Relaxed crystal structures

RbCuTe (Pmma), relaxed in r2SCAN+rVV10:
{"group": "Pmma", "cell": {"a": 5.354, "b": 5.133, "c": 7.351}, "sites": [["Rb", "2e", 0.25, 0, 0.2943], ["Cu", "2b", 0, 0.5, 0], ["Te", "2f", 0.25, 0.5, 0.7213]]}

NaAuTe (Pmma), relaxed in r2SCAN+rVV10:
{"group": "Pmma", "cell": {"a": 5.545, "b": 4.339, "c": 7.008}, "sites": [["Na", "2e", 0.25, 0, 0.3002], ["Au", "2b", 0, 0.5, 0], ["Te", "2f", 0.25, 0.5, 0.6815]]}

KAuTe (Cmcm), relaxed in r2SCAN+rVV10:
{"group": "Cmcm", "cell": {"a": 4.927, "b": 15.65, "c": 5.566}, "sites": [["K", "4c", 0, 0.3663, 0.25], ["Au", "4a", 0, 0, 0], ["Te", "4c", 0, 0.1424, 0.25]]}

KAuTe (Pmma), relaxed in r2SCAN:
{"group": "Pmma", "cell": {"a": 5.75, "b": 4.897, "c": 7.272}, "sites": [["K", "2e", 0.25, 0, 0.2924], ["Au", "2b", 0, 0.5, 0], ["Te", "2f", 0.25, 0.5, 0.6968]]}
